Relaxed structures: P-3m1 MgCl2(0001) on P-6m2 InSe(0001)

4 cells of MgCl2(0001) on 3 of InSe(0001), with [2-1-10] along [1-100]; the film is strained by −3.5% and −3.5% in the plane and +3.5% along its normal. The learned potential PET-MAD placed the film on the substrate, for up to three pairs of terminations. DFT then relaxed up to 6 Å on each side of the interface, with the rest of the substrate held and the rest of the film rigid, and the same atoms of each slab alone.

The interface (32 Cl, 24 In, 16 Mg and 24 Se atoms), relaxed in r2SCAN+rVV10:
96
Lattice="0 6.9732 0 -6.039 -3.4866 0 0 0 69.12" pbc="T T F"
Se -6.034 -3.48 7.147
Se -4.021 0.007 7.147
Se -2.008 3.493 7.147
In -6.034 -1.156 8.418
In -2.008 -1.156 8.418
In -4.021 2.331 8.418
In -2.013 -1.162 11.208
In -4.026 2.324 11.208
In 0 2.324 11.208
Se -4.026 0 12.476
Se 0 0 12.476
Se -2.013 3.487 12.476
Se -4.026 -2.324 15.597
Se -2.013 1.162 15.597
Se 0 4.649 15.597
In -4.026 0 16.866
In 0 0 16.866
In -2.013 3.487 16.866
In -4.026 0 19.653
In 0 0 19.653
In -2.013 3.487 19.653
Se -4.026 -2.324 20.921
Se -2.013 1.162 20.921
Se 0 4.649 20.921
Se -4.026 0 24.043
Se 0 0 24.043
Se -2.013 3.487 24.043
In -2.013 -1.162 25.311
In -4.026 2.324 25.311
In 0 2.324 25.311
In -2.013 -1.162 28.099
In -4.026 2.324 28.099
In 0 2.324 28.099
Se -4.026 0 29.366
Se 0 0 29.366
Se -2.013 3.487 29.366
Se -4.026 -2.324 32.488
Se -2.013 1.162 32.488
Se 0 4.649 32.488
In -4.026 0 33.751
In -2.014 3.487 33.751
In 0 6.972 33.751
In -4.03 -0.004 36.537
In -2.019 3.487 36.535
In -0.002 6.965 36.535
Se -4.035 -2.327 37.801
Se -2.011 1.162 37.791
Se -0.004 4.64 37.803
Cl -5.913 -1.06 41.215
Cl -2.906 0.678 41.238
Cl -5.908 2.442 41.23
Cl -2.88 4.164 41.231
Mg -3.901 -1.065 42.644
Mg -0.882 0.688 42.643
Mg -0.873 4.173 42.641
Mg -3.898 2.428 42.65
Cl -4.906 -2.8 44.062
Cl -1.885 -1.059 44.06
Cl -4.907 0.682 44.062
Cl -1.883 2.429 44.062
Cl -5.914 -1.06 47.162
Cl -2.895 0.683 47.162
Cl -5.914 2.427 47.162
Cl -2.895 4.17 47.162
Mg -3.901 -1.06 48.577
Mg -0.882 0.683 48.577
Mg -3.901 2.427 48.577
Mg -0.882 4.17 48.577
Cl -4.908 -2.803 49.991
Cl -1.888 -1.06 49.991
Cl -4.908 0.683 49.991
Cl -1.888 2.427 49.991
Cl -5.914 -1.06 53.213
Cl -2.895 0.683 53.213
Cl -5.914 2.427 53.213
Cl -2.895 4.17 53.213
Mg -3.901 -1.06 54.627
Mg -0.882 0.683 54.627
Mg -3.901 2.427 54.627
Mg -0.882 4.17 54.627
Cl -4.908 -2.803 56.041
Cl -1.888 -1.06 56.041
Cl -4.908 0.683 56.041
Cl -1.888 2.427 56.041
Cl -5.912 -1.059 59.157
Cl -2.893 0.684 59.157
Cl -5.912 2.427 59.157
Cl -2.893 4.171 59.157
Mg -3.903 -1.061 60.572
Mg -0.883 0.682 60.572
Mg -3.903 2.425 60.572
Mg -0.883 4.168 60.572
Cl -4.909 -2.807 61.994
Cl -1.889 -1.064 61.994
Cl -4.909 0.68 61.994
Cl -1.889 2.423 61.994

The strained slab of P-3m1 MgCl2(0001) alone (32 Cl and 16 Mg atoms), relaxed in r2SCAN+rVV10:
48
Lattice="0 6.9732 0 -6.039 -3.4866 0 0 0 34.56" pbc="T T F"
Cl -5.909 -1.06 6.896
Cl -2.89 0.681 6.894
Cl -5.909 2.426 6.895
Cl -2.891 4.17 6.895
Mg -3.897 -1.058 8.319
Mg -0.878 0.684 8.318
Mg -3.897 2.427 8.318
Mg -0.877 4.172 8.319
Cl -4.903 -2.805 9.73
Cl -1.883 -1.06 9.732
Cl -4.903 0.683 9.73
Cl -1.883 2.426 9.731
Cl -5.914 -1.062 12.834
Cl -2.895 0.681 12.834
Cl -5.914 2.425 12.834
Cl -2.895 4.168 12.834
Mg -3.901 -1.062 14.248
Mg -0.882 0.681 14.248
Mg -3.901 2.425 14.248
Mg -0.882 4.168 14.248
Cl -4.907 -2.805 15.663
Cl -1.888 -1.062 15.663
Cl -4.907 0.681 15.663
Cl -1.888 2.425 15.663
Cl -5.914 -1.062 18.885
Cl -2.895 0.681 18.885
Cl -5.914 2.425 18.885
Cl -2.895 4.168 18.885
Mg -3.901 -1.062 20.299
Mg -0.882 0.681 20.299
Mg -3.901 2.425 20.299
Mg -0.882 4.168 20.299
Cl -4.907 -2.805 21.713
Cl -1.888 -1.062 21.713
Cl -4.907 0.681 21.713
Cl -1.888 2.425 21.713
Cl -5.912 -1.061 24.829
Cl -2.893 0.682 24.829
Cl -5.912 2.425 24.829
Cl -2.893 4.169 24.829
Mg -3.903 -1.063 26.243
Mg -0.883 0.68 26.243
Mg -3.903 2.423 26.243
Mg -0.883 4.167 26.243
Cl -4.909 -2.809 27.666
Cl -1.889 -1.065 27.666
Cl -4.909 0.678 27.666
Cl -1.889 2.421 27.666
